Relaxed crystal structures

TaTc (Pm-3m), relaxed in PBE:
{"group": "Pm-3m", "cell": {"a": 3.185}, "sites": [["Ta", "1a", 0, 0, 0], ["Tc", "1b", 0.5, 0.5, 0.5]]}

ThOs (Pm-3m), relaxed in PBE:
{"group": "Pm-3m", "cell": {"a": 3.568}, "sites": [["Th", "1a", 0, 0, 0], ["Os", "1b", 0.5, 0.5, 0.5]]}

PaOs (Pm-3m), relaxed in PBE:
{"group": "Pm-3m", "cell": {"a": 3.444}, "sites": [["Pa", "1a", 0, 0, 0], ["Os", "1b", 0.5, 0.5, 0.5]]}

PaTc (Pm-3m), relaxed in PBE:
{"group": "Pm-3m", "cell": {"a": 3.439}, "sites": [["Pa", "1a", 0, 0, 0], ["Tc", "1b", 0.5, 0.5, 0.5]]}

NbTc (Pm-3m), relaxed in PBE:
{"group": "Pm-3m", "cell": {"a": 3.185}, "sites": [["Nb", "1a", 0, 0, 0], ["Tc", "1b", 0.5, 0.5, 0.5]]}

ThIr (Pm-3m), relaxed in PBE:
{"group": "Pm-3m", "cell": {"a": 3.576}, "sites": [["Th", "1a", 0, 0, 0], ["Ir", "1b", 0.5, 0.5, 0.5]]}
